Relaxed structures: I41/amd ThSiO4(110) on Pmn21 Cu2MgSiS4(110)

2 cells of ThSiO4(110) on 1 of Cu2MgSiS4(110), with [001] along [001]; the film is strained by −2.2% and −2.8% in the plane and +3.8% along its normal. The learned potential PET-MAD placed the film on the substrate, for up to three pairs of terminations. DFT then relaxed up to 6 Å on each side of the interface, with the rest of the substrate held and the rest of the film rigid, and the same atoms of each slab alone.

The interface (16 Cu, 8 Mg, 64 O, 32 S, 24 Si and 16 Th atoms), relaxed in r2SCAN+rVV10:
160
Lattice="6.1539 0 0 0 9.8552 0 0 0 53.76" pbc="T T F"
S 3.647 2.237 6.888
S 0.833 4.789 7.41
Mg 5.863 2.689 7.656
Cu 2.945 4.131 7.833
S 3.761 8.83 8.015
S 0.938 0.838 8.543
Si 3.096 0.908 8.469
Cu 5.838 8.843 8.688
S 4.085 5.454 9.215
Si 0.078 5.375 9.303
S 0.879 7.3 9.721
Cu 3.183 7.523 9.76
S 3.843 1.63 10.388
Cu 6.133 1.809 10.405
S 0.669 3.972 10.835
Mg 3.134 3.938 10.897
Mg 0.043 8.143 11.852
S 3.764 8.082 11.884
Cu 3.069 0.379 12.191
S 0.801 0.579 12.227
Cu 6.146 4.706 12.898
S 3.878 4.773 13.09
Si 3.124 6.746 13.425
S 0.987 6.677 13.506
S 4.064 1.295 14.04
Si 0.047 1.226 14.121
S 0.801 3.199 14.455
Cu 3.069 3.266 14.647
S 3.878 7.393 15.319
Cu 6.146 7.592 15.354
Mg 3.137 9.698 15.747
S 0.685 9.76 15.675
S 3.762 3.93 16.735
Mg 0.06 3.992 16.662
Cu 3.069 6.097 17.055
S 0.801 6.297 17.091
Cu 6.146 0.568 17.762
S 3.878 0.636 17.954
Si 3.124 2.609 18.289
S 0.987 2.539 18.37
S 4.064 7.013 18.903
Si 0.047 6.944 18.985
S 0.801 8.917 19.319
Cu 3.069 8.984 19.511
S 3.878 3.255 20.182
Cu 6.146 3.455 20.218
S 0.686 5.627 20.555
Mg 3.134 5.553 20.586
Mg 0.074 9.744 21.532
S 3.768 9.712 21.535
Cu 3.029 2.013 21.933
S 0.767 2.196 22.016
Cu 0.104 6.277 22.701
S 3.971 6.394 22.75
Si 3.176 8.355 23.064
S 1.05 8.288 23.238
Cu 2.887 4.734 23.728
S 3.992 2.829 23.817
Si 6.128 2.926 23.885
S 0.788 4.829 24.363
S 4.002 9.079 24.876
Cu 0.081 9.351 24.937
S 0.472 1.673 25.56
Mg 2.928 1.41 25.681
O 0.31 8.241 26.756
O 3.181 2.951 26.893
O 5.307 4.737 26.976
O 2.467 0.083 27.175
Th 1.095 3.866 27.675
Si 4.228 3.841 27.756
Th 4.431 8.752 27.806
Si 1.351 8.937 27.783
O 2.324 7.842 28.541
O 3.169 4.766 28.608
O 5.258 2.908 28.654
O 0.26 9.663 28.779
O 1.738 2.291 29.417
O 4.837 7.183 29.42
O 3.83 0.453 29.517
O 0.698 5.38 29.466
Si 2.771 1.405 30.327
Th 2.747 6.306 30.336
Si 5.843 6.296 30.348
Th 5.85 1.425 30.39
O 3.766 2.331 31.233
O 4.805 5.425 31.241
O 0.7 7.217 31.226
O 1.765 0.526 31.266
O 0.202 2.978 32.08
O 2.237 4.769 32.067
O 3.289 7.897 32.058
O 5.33 9.696 32.087
Si 1.224 3.868 32.966
Th 4.301 3.869 32.967
Th 1.224 8.797 32.967
Si 4.301 8.796 32.966
O 2.246 2.982 33.873
O 0.206 4.762 33.868
O 5.323 7.91 33.873
O 3.283 9.69 33.868
O 0.707 0.519 34.672
O 4.82 2.299 34.678
O 3.784 5.447 34.672
O 1.743 7.226 34.678
Th 2.762 1.404 35.581
Si 5.84 1.404 35.579
Si 2.763 6.332 35.579
Th 5.839 6.332 35.581
O 4.823 0.513 36.482
O 0.704 2.285 36.493
O 1.746 5.44 36.482
O 3.781 7.213 36.493
O 3.282 2.977 37.293
O 5.319 4.746 37.276
O 0.205 7.905 37.293
O 2.242 9.674 37.276
Th 1.224 3.869 38.195
Si 4.301 3.868 38.194
Si 1.224 8.796 38.194
Th 4.301 8.797 38.195
O 5.323 2.982 39.101
O 3.283 4.762 39.095
O 2.246 7.91 39.101
O 0.206 9.69 39.095
O 3.784 0.519 39.899
O 1.743 2.299 39.906
O 0.707 5.447 39.899
O 4.82 7.226 39.906
Si 2.763 1.404 40.807
Th 5.839 1.404 40.809
Th 2.762 6.332 40.809
Si 5.84 6.332 40.807
O 1.745 0.505 41.697
O 3.782 2.293 41.706
O 4.822 5.433 41.697
O 0.705 7.22 41.706
O 0.204 2.974 42.507
O 2.243 4.747 42.493
O 3.281 7.902 42.507
O 5.32 9.674 42.493
Si 1.225 3.865 43.396
Th 4.301 3.868 43.413
Th 1.224 8.796 43.413
Si 4.302 8.793 43.396
O 2.233 2.937 44.283
O 0.218 4.799 44.277
O 5.31 7.865 44.283
O 3.295 9.726 44.277
O 0.648 0.422 45.148
O 3.725 5.349 45.148
O 4.876 2.398 45.154
O 1.799 7.325 45.154
Th 2.762 1.403 45.933
Th 5.839 6.331 45.933
Si 5.839 1.406 46.098
Si 2.762 6.334 46.098
O 4.638 0.684 46.911
O 0.884 2.119 46.923
O 1.561 5.611 46.911
O 3.961 7.047 46.923

The strained slab of I41/amd ThSiO4(110) alone (64 O, 16 Si and 16 Th atoms), relaxed in r2SCAN+rVV10:
96
Lattice="6.1539 0 0 0 9.8552 0 0 0 33.6" pbc="T T F"
O 5.485 4.587 6.749
O 2.408 9.514 6.749
O 3.12 3.131 6.763
O 0.043 8.06 6.763
Si 4.305 3.863 7.59
Si 1.228 8.791 7.59
Th 1.228 3.868 7.729
Th 4.304 8.796 7.729
O 5.271 2.881 8.53
O 3.346 4.853 8.528
O 2.194 7.808 8.529
O 0.27 9.781 8.529
O 3.775 0.475 9.4
O 1.76 2.339 9.407
O 0.699 5.402 9.4
O 4.836 7.267 9.407
Si 2.768 1.405 10.287
Th 5.846 1.402 10.277
Th 2.769 6.329 10.277
Si 5.845 6.332 10.287
O 1.747 0.512 11.181
O 3.792 2.293 11.182
O 4.824 5.439 11.181
O 0.715 7.221 11.182
O 0.211 2.97 11.992
O 2.249 4.755 11.986
O 3.288 7.897 11.992
O 5.325 9.683 11.985
Si 1.23 3.865 12.89
Th 4.306 3.866 12.891
Th 1.229 8.794 12.891
Si 4.307 8.793 12.89
O 2.252 2.979 13.797
O 0.211 4.759 13.791
O 5.329 7.907 13.797
O 3.288 9.687 13.791
O 0.713 0.516 14.595
O 4.825 2.296 14.602
O 3.789 5.444 14.595
O 1.748 7.223 14.602
Th 2.768 1.401 15.505
Si 5.845 1.401 15.503
Si 2.768 6.329 15.503
Th 5.844 6.329 15.505
O 4.828 0.51 16.406
O 0.709 2.282 16.417
O 1.751 5.437 16.406
O 3.786 7.21 16.417
O 3.288 2.974 17.217
O 5.324 4.743 17.2
O 0.211 7.902 17.217
O 2.247 9.671 17.2
Th 1.229 3.866 18.119
Si 4.307 3.865 18.118
Si 1.23 8.793 18.118
Th 4.306 8.794 18.119
O 5.329 2.979 19.025
O 3.288 4.759 19.019
O 2.252 7.907 19.025
O 0.211 9.687 19.019
O 3.789 0.516 19.823
O 1.748 2.296 19.829
O 0.713 5.444 19.823
O 4.825 7.223 19.829
Si 2.768 1.401 20.731
Th 5.844 1.401 20.733
Th 2.768 6.329 20.733
Si 5.845 6.329 20.731
O 1.75 0.502 21.62
O 3.788 2.29 21.63
O 4.827 5.43 21.62
O 0.711 7.217 21.63
O 0.209 2.971 22.431
O 2.249 4.744 22.417
O 3.286 7.899 22.431
O 5.326 9.671 22.417
Si 1.23 3.862 23.32
Th 4.307 3.865 23.337
Th 1.23 8.793 23.337
Si 4.307 8.79 23.32
O 2.239 2.934 24.207
O 0.224 4.796 24.201
O 5.316 7.862 24.207
O 3.301 9.723 24.201
O 0.653 0.419 25.071
O 4.881 2.395 25.078
O 3.731 5.346 25.071
O 1.804 7.322 25.078
Th 2.767 1.4 25.857
Th 5.844 6.328 25.857
Si 5.844 1.403 26.022
Si 2.767 6.33 26.022
O 4.644 0.681 26.835
O 0.89 2.116 26.846
O 1.567 5.608 26.835
O 3.967 7.044 26.846
